Relaxed structures from a DFT study of an O vacancy near the interface of HfO2/SiO2 on Si0.75Ge0.25(001) strained to Si

They can include metastable forms and reference structures, such as a clean host or a free molecule. Learned potentials proposed many of the starting structures, and made any amorphous part.

A periodic cell (Ge22H4Hf33O129Si100), relaxed in r2SCAN:
288
Lattice="10.8885 0 0 0 10.8885 0 1.0626 -0.3853 38.1647" pbc="T T T"
O 2.822 2.798 0.109
O 8.291 8.168 0.14
Si 4.036 3.886 0.248
Si 9.466 9.294 0.204
Si 1.988 7.082 0.308
Si 4.052 9.419 0.298
Si 1.581 1.772 0.358
Si 7.197 7.003 0.419
Si 7.496 1.828 0.5
Si 9.133 3.604 0.502
Si 0.233 8.169 1.514
Ge 2.818 0.088 1.57
Si 5.669 2.803 1.627
Ge 5.577 8.211 1.644
Si 8.511 0.083 1.651
Si 3.062 5.54 1.66
Ge 0.053 2.789 1.788
Ge 8.297 5.423 1.758
Si 4.282 1.415 2.964
Ge 1.542 4.253 3.019
Si 9.796 6.832 2.987
Si 1.502 9.559 2.992
Ge 7.006 9.653 2.985
Si 4.321 6.848 3.132
Si 9.748 1.334 3.2
Si 6.901 4.13 3.154
Si 5.603 0.086 4.398
Ge 2.919 2.783 4.382
Si 2.898 8.246 4.394
Ge 8.389 8.207 4.372
Si 0.245 -0.001 4.493
Si 8.329 2.76 4.456
Si 5.639 5.517 4.535
Si 0.192 5.555 4.461
Si 1.572 1.418 5.83
Si 6.954 1.42 5.786
Si 4.243 4.158 5.81
Si 9.718 4.151 5.807
Si 1.552 6.907 5.785
Si 7.025 6.881 5.849
Si 4.269 9.6 5.794
Si 9.726 9.572 5.802
Si 2.951 0.099 7.196
Ge 8.346 0.065 7.164
Ge 5.587 2.773 7.181
Si 11.083 2.789 7.187
Ge 2.897 5.54 7.189
Si 8.396 5.533 7.203
Ge 11.056 8.206 7.204
Si 5.643 8.252 7.191
Si 4.26 1.434 8.631
Si 9.718 1.437 8.562
Si 1.528 4.169 8.572
Ge 6.982 4.179 8.569
Si 4.302 6.884 8.578
Si 9.705 6.867 8.638
Ge 1.55 9.635 8.581
Si 6.993 9.602 8.584
Si 5.68 0.097 9.96
Si 11.019 0.077 9.955
Ge 8.339 2.767 9.99
Si 2.906 2.86 9.951
Si 5.625 5.536 9.974
Si 11.081 5.506 9.978
Ge 2.946 8.242 9.991
Si 8.348 8.271 9.979
Si 1.491 1.487 11.21
Si 9.686 4.183 11.325
Si 6.98 6.908 11.313
Si 4.362 9.638 11.315
Si 6.983 1.405 11.442
Si 4.296 4.179 11.381
Si 1.536 6.872 11.356
Si 9.67 9.64 11.409
Ge 2.956 0.204 12.524
Ge 10.958 2.72 12.662
Si 2.96 5.595 12.718
Ge 8.348 5.576 12.721
Si 11.072 8.258 12.709
Si 5.652 2.807 12.795
Ge 5.678 8.264 12.771
Si 8.314 0.071 12.891
Ge 1.538 4.146 13.908
Si 1.623 9.693 13.859
Si 4.282 1.408 14.12
Si 9.739 6.943 14.149
Si 6.986 4.21 14.155
Si 4.228 6.976 14.181
Si 9.642 1.436 14.279
Ge 7.022 9.574 14.411
Si 2.592 2.548 15.237
Si 0.501 0.231 15.311
Si 10.957 5.326 15.289
Si 3.251 8.834 15.303
Si 5.822 5.816 15.439
Si 5.032 10.478 15.426
Si 8.62 3.205 15.543
Si 8.229 7.878 15.734
O 1.536 1.418 15.781
O 9.855 4.235 15.87
O 7.015 6.814 15.949
H 0.846 5.931 16.394
O 2.979 3.409 16.583
O 11.142 10.206 16.659
H 5.236 -0.002 16.846
O 5.115 5.293 16.805
O 2.483 8.655 16.766
O 7.962 2.906 17.012
O 8.85 8.049 17.264
Si 4.992 3.83 17.565
Si 1.256 9.321 17.6
Si 2.531 3.37 18.172
O 9.981 5.846 18.22
O 1.04 3.96 18.317
O 11.281 8.141 18.274
Si 9.836 7.451 18.418
O 2.71 1.828 18.586
Si 7.887 3.073 18.617
O 3.791 4.218 18.729
O 1.875 10.229 18.768
Si 10.584 4.55 18.99
O 9.411 3.416 19.115
O 7.389 1.678 19.242
O 6.947 4.305 19.203
Si 2.123 0.711 19.578
O 0.712 1.393 20.034
O 9.315 7.693 19.952
O 6.892 10.033 20.016
O 6.148 6.681 20.273
O 9.287 0.333 20.429
Si 7.66 0.541 20.369
O 10.911 4.976 20.503
Si 6.541 5.138 20.563
O 3.042 0.37 20.843
Hf 6.03 8.572 21.036
Si 10.502 1.097 21.149
O 5.347 4.412 21.395
O 7.857 5.081 21.566
Si 9.286 7.872 21.556
O 3.099 2.985 21.698
O 3.055 5.689 21.662
O 7.279 1.087 21.824
O 4.214 8.079 21.931
O 10.055 2.441 22.027
Si 3.867 4.324 22.039
Hf 9.862 4.493 22.043
O 7.687 7.967 22.012
O 1.566 7.873 22.119
O 10.028 9.106 22.181
O 11.253 0.353 22.399
Si 2.95 7.133 22.358
O 9.662 6.585 22.529
O 5.761 9.892 22.602
Hf 3.114 1.15 22.667
O 4.911 1.605 23.337
Hf 0.793 9.326 23.273
O 11.351 4.77 23.365
Hf 7.607 6.359 23.432
O 2.778 10.026 23.435
Hf 6.557 0.649 23.604
O 1.658 2.081 23.718
O 3.794 4.429 23.75
O 6.464 4.771 23.935
O 3.268 7.084 24.037
O 5.859 7.303 24.02
Hf 4.538 8.981 24.001
Hf 10.527 1.595 24.084
O 8.903 4.715 24.134
O 8.464 1.829 24.223
Hf 1.902 3.907 24.547
O 11.489 7.859 24.73
Hf 10.389 6.084 24.824
O 10.801 -0.21 24.878
O 8.62 7.327 24.894
Hf 4.988 5.737 25.027
O 6.053 10.009 25.047
Hf 7.491 3.426 25.128
O 3.585 0.681 25.504
O 11.043 2.989 25.487
O 6.425 1.589 25.625
O 1.283 5.531 25.688
O 5.561 3.981 26.041
O 3.66 8.77 25.954
Hf 2.15 7.349 26.09
O 2.71 3.105 26.211
Hf 4.547 2.203 26.384
O 6.623 6.198 26.441
O 3.714 5.972 26.584
O 8.583 9.685 26.587
O 9.742 5.989 26.725
Hf 8.234 7.493 26.903
Hf 10.485 10.401 26.927
Hf 6.751 10.536 26.872
O 7.943 3.639 27.037
O 1.227 9.07 26.997
Hf 3.018 10.408 26.989
O 1.435 0.725 27.155
O 9.908 1.412 27.222
Hf 0.92 2.645 27.401
O 4.818 0.536 27.667
O 6.47 8.737 27.752
Hf 6.447 4.787 27.961
O 1.913 6.913 28.192
O 9.896 7.885 28.206
O 7.318 0.984 28.334
O 4.995 3.161 28.314
O 10.347 3.879 28.366
Hf 8.835 2.437 28.544
O 2.247 3.755 28.554
Hf 3.24 5.51 28.627
O 7.949 6.06 28.651
Hf 9.893 5.819 28.893
O 5.158 6.217 28.966
O 2.765 9.604 29.001
O 10.579 10.295 29.027
Hf 11.666 8.484 29.118
Hf 5.671 1.586 29.472
O 0.909 1.846 29.567
O 7.248 3.378 29.576
Hf 5.728 8.189 29.563
O 5.429 10.36 29.988
O 3.722 1.392 30.071
O 11.057 6.885 30.255
O 9.252 1.827 30.44
Hf 2.386 2.899 30.407
O 2.972 5.062 30.548
O 7.332 8.073 30.554
Hf 10.871 0.447 30.75
Hf 3.532 10.248 30.674
O 9.507 4.625 30.899
O 4.337 8.329 31.026
O 0.921 9.322 31.033
O 5.823 2.447 31.433
Hf 7.904 3.21 31.555
O 1.937 0.809 31.788
O 1.051 3.673 31.801
Si 10.559 4.467 32.108
Si 7.69 8.344 32.109
O 7.053 4.892 32.245
O 3.481 3.322 32.273
Hf 11.152 7.824 32.295
O 2.367 7.168 32.44
O 9.158 7.794 32.358
O 9.872 0.048 32.451
O 7.461 9.901 32.453
Hf 2.498 5.145 32.623
Si 4.819 2.552 32.717
O 7.796 1.66 32.782
O 11.21 5.777 32.78
O 3.213 9.788 32.854
O 6.479 7.551 32.95
Si 8.392 0.2 33.084
O 4.256 1.077 33.117
O 4.707 5.895 33.119
Hf 4.044 7.899 33.128
Si 2.749 0.428 33.17
O 9.752 3.545 33.213
Si 6.355 5.891 33.271
O 5.433 3.297 34.033
O 11.179 8.683 34.084
O 1.924 0.727 34.493
O 2.418 5.16 34.588
O 8.223 0.025 34.709
O 7.171 5.791 34.68
Si 9.968 3.397 34.875
O 3.4 7.571 34.982
O 11.494 2.844 35.215
O 8.774 2.468 35.406
O 9.625 4.876 35.421
O 9.244 7.436 35.4
O 3.471 2.517 35.506
Si 10.741 8.111 35.522
Si 1.943 1.924 35.601
Si 5.097 2.777 35.559
Si 8.48 6.025 35.628
Si 2.42 6.414 35.609
Si 7.787 1.209 35.722
O 6.176 1.544 35.695
O 11.802 6.948 35.889
O 5.43 3.783 36.801
O 10.8 9.195 36.764
O 1.842 1.257 37.075
O 2.834 5.863 37.086
O 7.875 5.966 37.135
O 8.123 0.763 37.23
H 10.698 3.655 37.35
H 5.764 9.613 37.257
O 4 7.937 37.981

A periodic cell (Ge22H4Hf33O129Si100, charge +2), relaxed in HSE06:
288
Lattice="10.8885 0 0 0 10.8885 0 1.0626 -0.3853 38.1647" pbc="T T T"
O 2.836 2.746 0.097
Si 4.04 3.84 0.235
O 8.306 8.121 0.156
Si 9.472 9.251 0.221
Si 1.591 1.727 0.332
Si 1.994 7.048 0.3
Si 4.06 9.375 0.29
Si 7.203 6.964 0.415
Si 7.494 1.785 0.496
Si 9.128 3.55 0.501
Si 0.241 8.121 1.514
Ge 2.82 0.041 1.556
Si 8.506 0.035 1.644
Si 5.669 2.756 1.619
Si 3.063 5.492 1.643
Ge 5.577 8.162 1.638
Ge 8.298 5.372 1.749
Ge 0.057 2.734 1.769
Si 4.288 1.361 2.947
Ge 1.546 4.199 2.998
Si 9.804 6.774 2.971
Si 1.51 9.508 2.982
Ge 7.008 9.6 2.975
Si 6.904 4.075 3.143
Si 4.325 6.788 3.12
Si 9.755 1.278 3.184
Ge 8.394 8.146 4.35
Si 5.604 0.029 4.38
Ge 2.923 2.725 4.359
Si 8.336 2.703 4.432
Si 0.193 5.494 4.442
Si 2.904 8.188 4.376
Si 5.643 5.458 4.522
Si 0.25 10.831 4.479
Si 1.58 1.359 5.808
Si 6.964 1.358 5.757
Si 4.25 4.092 5.789
Si 9.724 4.087 5.784
Si 1.556 6.844 5.759
Si 7.034 6.819 5.828
Si 4.276 9.539 5.774
Si 9.731 9.507 5.778
Ge 8.347 -0.004 7.134
Si 2.958 0.035 7.171
Si 0.2 2.725 7.16
Ge 5.598 2.704 7.154
Ge 2.898 5.472 7.159
Si 8.404 5.467 7.177
Ge 11.059 8.139 7.177
Si 5.649 8.186 7.165
Si 9.73 1.361 8.522
Si 1.535 4.099 8.546
Ge 6.99 4.112 8.542
Si 4.305 6.814 8.541
Ge 1.558 9.565 8.55
Si 4.276 1.361 8.604
Si 9.714 6.793 8.611
Si 6.998 9.531 8.558
Si 5.681 0.012 9.939
Si 11.025 0.004 9.919
Ge 8.355 2.688 9.946
Si 2.921 2.786 9.911
Si 5.615 5.462 9.936
Si 8.352 8.195 9.943
Si 11.101 5.444 9.95
Ge 2.952 8.167 9.958
Si 1.527 1.395 11.161
Si 4.286 4.115 11.35
Si 9.718 4.094 11.272
Si 1.553 6.807 11.341
Si 6.962 6.838 11.263
Si 4.357 9.551 11.298
Si 6.999 1.327 11.392
Si 9.688 9.552 11.362
Ge 2.944 0.1 12.519
Ge 11.038 2.658 12.601
Ge 8.355 5.496 12.621
Si 5.632 2.709 12.725
Si 2.966 5.529 12.718
Si 11.087 8.19 12.689
Si 8.329 -0.022 12.819
Ge 5.668 8.174 12.758
Ge 1.562 4.079 13.933
Si 1.629 9.602 13.905
Si 6.988 4.115 14.039
Si 4.286 1.324 14.078
Si 9.734 1.315 14.142
Si 9.717 6.848 14.057
Si 4.211 6.908 14.218
Ge 7.02 9.509 14.347
Si 10.891 5.238 15.236
Si 0.555 0.194 15.343
Si 2.662 2.497 15.254
Si 8.667 3.058 15.283
Si 5.896 5.734 15.346
Si 3.254 8.788 15.379
Si 5.057 10.417 15.404
Si 8.231 7.817 15.61
O 1.573 1.399 15.79
O 9.775 4.137 15.828
O 7.038 6.732 15.943
H 0.728 5.874 16.356
O 3.136 3.243 16.646
O 7.96 2.47 16.733
H 5.297 -0.04 16.814
O 5.293 5.088 16.801
O 11.205 10.287 16.766
O 2.501 8.684 16.871
O 8.92 8.07 17.088
Si 1.302 9.398 17.721
Si 2.529 3.36 18.124
O 1.058 4.007 18.165
O 10.01 5.92 18.207
Si 8.265 2.521 18.261
Si 5.016 4.864 18.301
Si 9.795 7.536 18.345
O 11.239 8.26 18.381
O 9.455 3.381 18.761
O 3.607 4.436 18.825
O 2.713 1.978 18.884
Si 10.615 4.587 18.877
O 1.987 10.312 18.872
O 7.283 1.738 19.192
O 6.198 5.03 19.307
O 8.988 7.804 19.741
Si 2.089 0.77 19.776
O 0.575 1.279 20.089
O 6.62 10.188 20.155
O 10.848 4.803 20.422
O 9.073 0.476 20.471
Si 7.452 0.649 20.483
Si 6.458 5.073 20.988
O 2.938 0.59 21.115
Si 10.364 1.096 21.234
O 7.887 4.435 21.265
Si 9.187 8.018 21.337
O 6.401 6.628 21.421
Hf 5.95 8.848 21.477
O 5.247 4.161 21.561
O 10.342 8.985 21.715
O 3.232 5.778 21.779
O 4.112 8.222 21.785
O 7.036 1.285 21.866
Hf 9.789 4.51 22.039
O 10.055 2.478 22.073
O 9.307 6.596 22.156
O 7.834 8.561 22.155
O 1.544 7.752 22.256
O 2.863 3.165 22.372
Si 3.87 4.409 22.36
Si 3.012 7.237 22.444
O 10.91 0.286 22.514
O 5.348 10.308 22.756
Hf 3.191 1.077 23.044
O 11.327 4.849 23.33
Hf 0.685 9.254 23.269
Hf 7.599 6.709 23.438
O 2.586 9.974 23.474
Hf 6.535 0.876 23.777
O 4.917 2.012 23.808
O 1.563 1.819 23.879
O 6.486 5.094 23.882
O 3.826 4.695 23.988
O 5.871 7.679 24.04
O 8.882 4.875 24.061
O 3.367 7.299 24.118
Hf 10.425 1.553 24.165
O 8.385 1.995 24.169
Hf 4.417 9.267 24.343
Hf 1.876 3.827 24.369
O 11.457 7.822 24.777
Hf 10.427 6.026 24.922
O 8.724 7.423 24.924
O 10.65 10.611 24.901
Hf 7.495 3.643 25.103
Hf 5.05 5.984 25.089
O 6.23 10.139 25.069
O 3.744 0.36 25.262
O 11.02 3.1 25.428
O 1.388 5.496 25.639
O 6.577 1.676 25.758
O 2.742 3.001 26.05
O 5.611 4.081 25.955
Hf 2.143 7.335 26.131
Hf 4.613 2.257 26.168
O 3.713 8.756 26.2
O 6.686 6.277 26.431
O 3.756 6.046 26.624
O 8.611 9.72 26.684
O 9.791 6.003 26.78
O 1.47 0.774 27.023
O 7.998 3.743 27
Hf 8.292 7.561 26.956
O 1.25 9.106 27.018
Hf 10.508 10.432 26.954
Hf 6.799 10.585 26.957
Hf 3.004 10.442 27.093
O 9.94 1.469 27.164
Hf 0.949 2.706 27.338
O 4.782 0.647 27.556
O 6.508 8.749 27.748
Hf 6.486 4.835 27.955
O 5.05 3.22 28.183
O 1.911 6.925 28.2
O 9.922 7.905 28.242
O 7.35 1.036 28.371
O 10.395 3.914 28.357
Hf 8.872 2.491 28.523
O 2.318 3.759 28.463
Hf 3.268 5.532 28.622
O 7.972 6.12 28.655
Hf 9.911 5.837 28.948
O 5.186 6.235 28.97
O 2.748 9.686 29.038
O 10.608 10.332 29.022
Hf 11.672 8.507 29.153
Hf 5.668 1.696 29.403
O 0.935 1.867 29.493
O 7.272 3.436 29.531
Hf 5.767 8.206 29.563
O 5.449 10.405 29.871
O 3.75 1.453 30.028
O 11.084 6.898 30.269
O 9.282 1.888 30.405
Hf 2.382 2.93 30.365
O 2.951 5.055 30.512
O 7.362 8.106 30.556
Hf 10.893 0.485 30.746
Hf 3.62 10.311 30.683
O 9.527 4.654 30.897
O 4.384 8.394 31.014
O 11.747 9.341 31.047
O 5.835 2.5 31.381
Hf 7.914 3.236 31.545
O 1.955 0.826 31.74
O 1.058 3.679 31.774
Si 10.577 4.476 32.109
Si 7.71 8.364 32.114
O 3.49 3.341 32.23
O 7.069 4.912 32.236
Hf 11.159 7.838 32.326
O 9.872 0.103 32.421
O 2.394 7.182 32.417
O 9.171 7.806 32.363
O 7.478 9.921 32.44
Hf 2.513 5.159 32.617
O 7.789 1.678 32.741
Si 4.828 2.573 32.672
O 11.239 5.781 32.772
O 3.221 9.809 32.823
O 6.496 7.57 32.941
O 4.266 1.08 33.014
Si 8.397 0.228 33.064
Si 2.754 0.447 33.134
O 4.728 5.921 33.098
Hf 4.055 7.915 33.135
O 9.767 3.553 33.203
Si 6.375 5.912 33.264
O 5.427 3.285 34.005
O 11.179 8.694 34.103
O 1.931 0.748 34.448
O 2.441 5.174 34.567
O 8.238 0.043 34.68
O 7.185 5.806 34.668
Si 9.981 3.395 34.871
O 3.414 7.576 34.971
O 11.507 2.843 35.207
O 8.789 2.463 35.389
O 9.63 4.87 35.41
O 9.26 7.426 35.406
O 3.483 2.5 35.475
Si 5.105 2.761 35.537
Si 10.75 8.105 35.537
Si 1.953 1.919 35.584
Si 8.49 6.021 35.627
Si 2.437 6.415 35.602
Si 7.799 1.21 35.708
O 6.19 1.538 35.656
O 11.822 6.946 35.871
O 5.433 3.748 36.792
O 10.81 9.169 36.788
O 1.863 1.229 37.043
O 2.841 5.848 37.07
O 7.88 5.947 37.125
O 8.122 0.756 37.211
H 10.678 3.597 37.342
H 5.778 9.566 37.252
O 4.003 7.901 37.981

A periodic cell (Ge22H4Hf33O129Si100, charge +1, net moment 1 μB), relaxed in HSE06:
288
Lattice="10.8885 0 0 0 10.8885 0 1.0626 -0.3853 38.1647" pbc="T T T"
O 2.828 2.784 0.128
O 8.301 8.16 0.164
Si 9.472 9.284 0.22
Si 4.038 3.872 0.259
Si 1.996 7.085 0.317
Si 4.059 9.414 0.311
Si 1.589 1.759 0.368
Si 7.202 6.999 0.431
Si 7.496 1.82 0.518
Si 9.13 3.59 0.523
Si 0.241 8.164 1.527
Ge 2.825 0.081 1.586
Si 5.672 2.796 1.643
Si 8.516 0.073 1.661
Si 3.068 5.534 1.663
Ge 5.581 8.204 1.658
Ge 0.057 2.779 1.797
Ge 8.302 5.415 1.771
Si 4.291 1.407 2.976
Ge 1.548 4.247 3.023
Si 9.807 6.824 2.993
Si 1.508 9.552 3.005
Ge 7.012 9.646 2.995
Si 4.327 6.835 3.143
Si 9.754 1.323 3.21
Si 6.906 4.122 3.165
Si 5.612 0.08 4.406
Ge 2.927 2.778 4.386
Si 2.907 8.239 4.399
Ge 8.4 8.199 4.376
Si 0.255 -0.007 4.503
Si 8.338 2.755 4.459
Si 0.199 5.548 4.467
Si 5.649 5.51 4.546
Si 1.582 1.413 5.836
Si 6.964 1.415 5.788
Si 4.253 4.149 5.816
Si 9.727 4.144 5.811
Si 1.561 6.902 5.787
Si 4.279 9.594 5.799
Si 9.736 9.564 5.806
Si 7.037 6.875 5.854
Si 2.964 0.094 7.199
Ge 8.358 0.062 7.162
Si 0.206 2.786 7.188
Ge 5.598 2.764 7.187
Ge 2.909 5.537 7.188
Si 8.409 5.529 7.207
Si 5.656 8.247 7.192
Ge 11.068 8.2 7.208
Si 4.271 1.424 8.639
Si 9.734 1.431 8.559
Si 1.54 4.166 8.569
Ge 6.994 4.175 8.571
Si 4.316 6.88 8.574
Si 9.719 6.861 8.643
Ge 1.564 9.63 8.584
Si 7.006 9.6 8.581
Si 2.915 2.858 9.947
Si 5.696 0.085 9.964
Si 11.031 0.074 9.953
Ge 8.358 2.763 9.986
Si 5.631 5.533 9.971
Si 11.107 5.507 9.977
Ge 2.966 8.238 9.991
Si 8.362 8.274 9.973
Si 1.504 1.483 11.204
Si 9.717 4.178 11.313
Si 6.987 6.913 11.295
Si 4.382 9.625 11.323
Si 7.003 1.4 11.434
Si 4.298 4.18 11.376
Si 1.56 6.872 11.363
Si 9.688 9.637 11.405
Ge 2.973 0.202 12.515
Ge 10.985 2.719 12.664
Si 2.974 5.592 12.734
Ge 8.381 5.593 12.678
Si 11.097 8.263 12.706
Si 5.654 2.799 12.769
Ge 5.697 8.246 12.786
Si 8.336 0.072 12.881
Ge 1.552 4.143 13.932
Si 1.643 9.703 13.864
Si 4.294 1.409 14.107
Si 7.008 4.219 14.08
Si 9.758 6.943 14.127
Si 4.243 6.96 14.216
Si 9.665 1.434 14.273
Ge 7.044 9.58 14.397
Si 0.54 0.262 15.315
Si 2.638 2.565 15.264
Si 10.933 5.31 15.284
Si 3.271 8.838 15.302
Si 5.902 5.808 15.415
Si 5.054 10.48 15.409
Si 8.599 3.209 15.484
Si 8.268 7.901 15.703
O 1.572 1.443 15.804
O 9.815 4.234 15.888
O 7.067 6.824 15.929
H 0.819 5.918 16.387
O 3.081 3.391 16.62
O 11.178 10.242 16.664
H 5.259 0.003 16.83
O 2.503 8.663 16.767
O 7.806 2.937 16.937
O 5.356 5.226 16.857
O 8.9 8.08 17.229
Si 1.301 9.37 17.598
Si 5.192 4.079 17.941
Si 2.591 3.398 18.168
O 10.071 5.915 18.205
O 1.092 3.989 18.317
O 11.308 8.229 18.316
Si 9.875 7.513 18.4
Si 7.876 3.05 18.533
O 2.785 1.905 18.696
O 1.966 10.296 18.724
O 3.829 4.293 18.814
O 9.334 3.541 18.992
Si 10.614 4.593 18.952
O 6.641 4.241 19.059
O 7.386 1.708 19.232
Si 2.147 0.741 19.603
O 9.298 7.721 19.916
O 0.699 1.368 20.016
O 6.854 10.062 19.997
O 6.082 6.669 20.224
O 9.266 0.35 20.403
Si 7.643 0.549 20.368
O 10.885 4.919 20.489
Si 6.454 5.154 20.581
O 3.024 0.372 20.882
Hf 5.991 8.6 21.025
Si 10.491 1.087 21.14
O 5.291 4.405 21.397
O 7.827 5.001 21.427
Si 9.254 7.869 21.519
O 3.072 2.982 21.727
O 3.031 5.692 21.677
O 7.255 1.099 21.807
O 4.199 8.076 21.919
O 10.041 2.433 22.002
O 7.647 7.943 21.957
Si 3.818 4.323 22.078
Hf 9.844 4.48 22.05
O 1.55 7.875 22.116
O 9.995 9.081 22.18
O 11.21 0.337 22.394
Si 2.933 7.142 22.363
O 9.598 6.562 22.468
O 5.754 9.884 22.59
Hf 3.101 1.141 22.71
O 4.908 1.598 23.33
Hf 0.762 9.316 23.276
O 11.321 4.764 23.369
Hf 7.592 6.384 23.438
O 2.752 10.016 23.438
Hf 6.551 0.652 23.606
O 1.623 2.076 23.715
O 3.765 4.434 23.77
O 6.451 4.795 23.918
O 3.26 7.099 24.032
O 5.846 7.315 24.023
Hf 4.523 8.984 24.009
Hf 10.507 1.588 24.087
O 8.874 4.726 24.094
O 8.441 1.842 24.205
Hf 1.866 3.895 24.573
O 11.464 7.846 24.724
Hf 10.368 6.074 24.836
O 10.773 -0.215 24.87
O 8.603 7.319 24.887
Hf 4.982 5.745 25.043
O 6.046 10.02 25.035
Hf 7.463 3.433 25.123
O 3.57 0.684 25.495
O 11.025 2.985 25.49
O 6.411 1.597 25.606
O 1.265 5.533 25.683
O 3.642 8.775 25.947
O 5.545 3.98 26.025
Hf 2.136 7.349 26.093
O 2.691 3.096 26.217
Hf 4.534 2.202 26.382
O 6.61 6.189 26.435
O 3.693 5.978 26.579
O 8.568 9.678 26.589
O 9.719 5.982 26.721
Hf 8.221 7.491 26.918
Hf 10.472 10.404 26.934
Hf 6.734 10.528 26.878
O 7.921 3.637 27.026
O 1.213 9.069 26.989
Hf 2.997 10.409 26.989
O 1.414 0.718 27.141
O 9.896 1.412 27.225
Hf 0.901 2.637 27.424
O 4.805 0.533 27.651
O 6.465 8.729 27.75
Hf 6.439 4.783 27.967
O 1.907 6.918 28.183
O 9.884 7.868 28.201
O 7.298 0.984 28.323
O 4.997 3.153 28.301
O 10.326 3.876 28.365
Hf 8.813 2.434 28.545
O 2.235 3.753 28.556
Hf 3.225 5.511 28.634
O 7.934 6.067 28.644
Hf 9.879 5.816 28.904
O 5.143 6.212 28.958
O 2.748 9.61 28.995
O 10.568 10.285 29.019
Hf 11.654 8.48 29.116
Hf 5.657 1.579 29.474
O 0.902 1.844 29.564
O 7.242 3.383 29.574
Hf 5.721 8.192 29.571
O 5.413 10.357 29.969
O 3.715 1.392 30.066
O 11.049 6.88 30.244
O 9.237 1.817 30.426
Hf 2.378 2.901 30.415
O 2.957 5.054 30.544
O 7.322 8.088 30.561
Hf 10.859 0.441 30.748
Hf 3.52 10.248 30.673
O 9.511 4.611 30.914
O 4.331 8.339 31.023
O 0.902 9.317 31.024
O 5.823 2.436 31.434
Hf 7.899 3.208 31.564
O 1.93 0.801 31.781
O 1.055 3.67 31.81
Si 10.564 4.46 32.123
Si 7.693 8.347 32.114
O 3.49 3.328 32.26
O 7.051 4.884 32.26
O 9.161 7.797 32.344
Hf 11.151 7.822 32.307
O 9.868 0.051 32.445
O 2.374 7.168 32.444
O 7.467 9.9 32.466
Hf 2.504 5.148 32.634
Si 4.816 2.547 32.717
O 7.805 1.659 32.779
O 11.22 5.776 32.771
O 3.208 9.791 32.844
O 6.488 7.55 32.951
Si 8.395 0.201 33.093
O 4.243 1.076 33.1
O 4.716 5.906 33.126
Hf 4.046 7.902 33.139
Si 2.741 0.427 33.168
O 9.768 3.545 33.233
Si 6.363 5.894 33.283
O 5.422 3.282 34.037
O 11.167 8.675 34.091
O 1.921 0.73 34.489
O 2.425 5.175 34.591
O 8.23 0.029 34.713
O 7.179 5.798 34.687
Si 9.979 3.392 34.896
O 3.407 7.579 34.984
O 11.502 2.838 35.238
O 8.788 2.456 35.413
O 9.621 4.866 35.439
O 9.253 7.425 35.412
O 3.476 2.498 35.512
Si 10.743 8.108 35.536
Si 1.948 1.912 35.614
Si 5.1 2.761 35.567
Si 8.483 6.021 35.644
Si 2.429 6.423 35.617
Si 7.795 1.206 35.733
O 6.186 1.538 35.691
O 11.814 6.955 35.889
O 5.431 3.759 36.812
O 10.802 9.184 36.78
O 1.859 1.238 37.081
O 2.841 5.876 37.092
O 7.877 5.97 37.146
O 8.121 0.77 37.242
H 5.771 9.609 37.273
H 10.684 3.637 37.366
O 4.004 7.939 37.997
